Relaxed structures: Ni2Mo3O8

In Ni2Mo3O8, one Ni atom in 4 (6-fold site) was replaced by Li, Sb or Bi. All runs used one cell of 26 atoms, in which the atoms and the lattice relaxed.

Ni2Mo3O8 (P63mc), spin-polarized, relaxed in PBEsol:
{"group": "P6_3mc", "cell": {"a": 5.703, "c": 9.805}, "sites": [["Mo", "6c", 0.1465, 0.293, 0.6993], ["Ni", "2b", "1/3", "2/3", 0.4353], ["Ni", "2b", "1/3", "2/3", 0.9981], ["O", "2a", 0, 0, 0.0573], ["O", "2b", "1/3", "2/3", 0.8018], ["O", "6c", 0.0197, 0.5098, 0.581], ["O", "6c", 0.1704, 0.3408, 0.3165]]}

Li substituting for Ni (6-fold site) in Ni2Mo3O8 (P63mc), 1 in 4, spin-polarized, relaxed in PBEsol (doubtful: the cells may differ in a second way, such as a distortion that only some of them made, so their differences needn't come from the stated change):
{"group": "P3m1", "cell": {"a": 5.716, "c": 10.267}, "sites": [["Li", "1b", "1/3", "2/3", 0.4026], ["Mo", "3d", 0.1806, 0.3612, 0.7073], ["Mo", "3d", 0.3583, 0.1792, 0.1978], ["Ni", "1b", "1/3", "2/3", 0.0201], ["Ni", "1c", "2/3", "1/3", 0.514], ["Ni", "1c", "2/3", "1/3", 0.9146], ["O", "1a", 0, 0, 0.0984], ["O", "1a", 0, 0, 0.6101], ["O", "1b", "1/3", "2/3", 0.8407], ["O", "1c", "2/3", "1/3", 0.3337], ["O", "3d", 0.0156, 0.5078, 0.5838], ["O", "3d", 0.1689, 0.3377, 0.2865], ["O", "3d", 0.338, 0.169, 0.8031], ["O", "3d", 0.516, 0.0321, 0.0654]]}

Li substituting for Ni (6-fold site) in Ni2Mo3O8 (P63mc), 1 in 4, spin-polarized, relaxed in r2SCAN (doubtful: the cells may differ in a second way, such as a distortion that only some of them made, so their differences needn't come from the stated change):
{"group": "P3m1", "cell": {"a": 5.723, "c": 10.445}, "sites": [["Li", "1b", "1/3", "2/3", 0.3958], ["Mo", "3d", 0.1814, 0.3628, 0.709], ["Mo", "3d", 0.3596, 0.1798, 0.1957], ["Ni", "1b", "1/3", "2/3", 0.019], ["Ni", "1c", "2/3", "1/3", 0.5123], ["Ni", "1c", "2/3", "1/3", 0.9143], ["O", "1a", 0, 0, 0.0981], ["O", "1a", 0, 0, 0.6128], ["O", "1b", "1/3", "2/3", 0.8431], ["O", "1c", "2/3", "1/3", 0.331], ["O", "3d", 0.0124, 0.5062, 0.5883], ["O", "3d", 0.1685, 0.3371, 0.2842], ["O", "3d", 0.3341, 0.167, 0.8046], ["O", "3d", 0.5152, 0.0304, 0.0646]]}

Sb substituting for Ni (6-fold site) in Ni2Mo3O8 (P63mc), 1 in 4, spin-polarized, relaxed in PBEsol (doubtful: the cells may differ in a second way, such as a distortion that only some of them made, so their differences needn't come from the stated change):
26
Lattice="5.727 -0.0007 -0.0027 -2.8641 4.9587 0.0026 -0.004 0.0022 10.651" pbc="T T T"
Ni -0.013 3.308 0.175
O 2.85 0.155 0.693
O 1.552 2.404 0.694
O 4.149 2.405 0.693
O 5.714 0.002 1.088
Mo 1.581 0.921 2.022
Mo 4.121 0.921 2.021
Mo 2.85 3.121 2.022
O -0.012 1.69 3.035
O -1.414 4.116 3.035
O 1.388 4.115 3.035
O 2.852 1.653 3.486
Sb -0.012 3.307 4.307
Ni 2.844 1.66 5.474
O -1.411 2.51 6.34
O 1.37 2.51 6.337
O -0.021 4.919 6.339
O 5.705 0.007 6.602
Mo -0.022 1.804 7.611
Mo -1.328 4.068 7.611
Mo 1.286 4.066 7.612
O 1.421 0.839 8.606
O 4.264 0.838 8.606
O 2.843 3.3 8.606
O -0.021 3.312 8.986
Ni 2.843 1.659 9.688

Bi substituting for Ni (6-fold site) in Ni2Mo3O8 (P63mc), 1 in 4, spin-polarized, relaxed in PBEsol (doubtful: the cells may differ in a second way, such as a distortion that only some of them made, so their differences needn't come from the stated change):
{"group": "P3m1", "cell": {"a": 5.719, "c": 10.546}, "sites": [["Bi", "1b", "1/3", "2/3", 0.4217], ["Mo", "3d", 0.1469, 0.2937, 0.7107], ["Mo", "3d", 0.3673, 0.1837, 0.1877], ["Ni", "1b", "1/3", "2/3", 0.9894], ["Ni", "1c", "2/3", "1/3", 0.5146], ["Ni", "1c", "2/3", "1/3", 0.9231], ["O", "1a", 0, 0, 0.0953], ["O", "1a", 0, 0, 0.5768], ["O", "1b", "1/3", "2/3", 0.8066], ["O", "1c", "2/3", "1/3", 0.3267], ["O", "3d", 0.0095, 0.5047, 0.6048], ["O", "3d", 0.1649, 0.3299, 0.2826], ["O", "3d", 0.3354, 0.1677, 0.8217], ["O", "3d", 0.5094, 0.0188, 0.063]]}

Bi substituting for Ni (6-fold site) in Ni2Mo3O8 (P63mc), 1 in 4, spin-polarized, relaxed in r2SCAN (doubtful: the cells may differ in a second way, such as a distortion that only some of them made, so their differences needn't come from the stated change):
{"group": "P3m1", "cell": {"a": 5.739, "c": 10.671}, "sites": [["Bi", "1b", "1/3", "2/3", 0.4135], ["Mo", "3d", 0.1458, 0.2916, 0.7098], ["Mo", "3d", 0.3702, 0.1851, 0.1886], ["Ni", "1b", "1/3", "2/3", 0.9889], ["Ni", "1c", "2/3", "1/3", 0.5192], ["Ni", "1c", "2/3", "1/3", 0.9242], ["O", "1a", 0, 0, 0.0981], ["O", "1a", 0, 0, 0.5759], ["O", "1b", "1/3", "2/3", 0.8044], ["O", "1c", "2/3", "1/3", 0.3295], ["O", "3d", 0.009, 0.5045, 0.6061], ["O", "3d", 0.1651, 0.3303, 0.284], ["O", "3d", 0.3331, 0.1665, 0.8203], ["O", "3d", 0.5112, 0.0225, 0.0619]]}
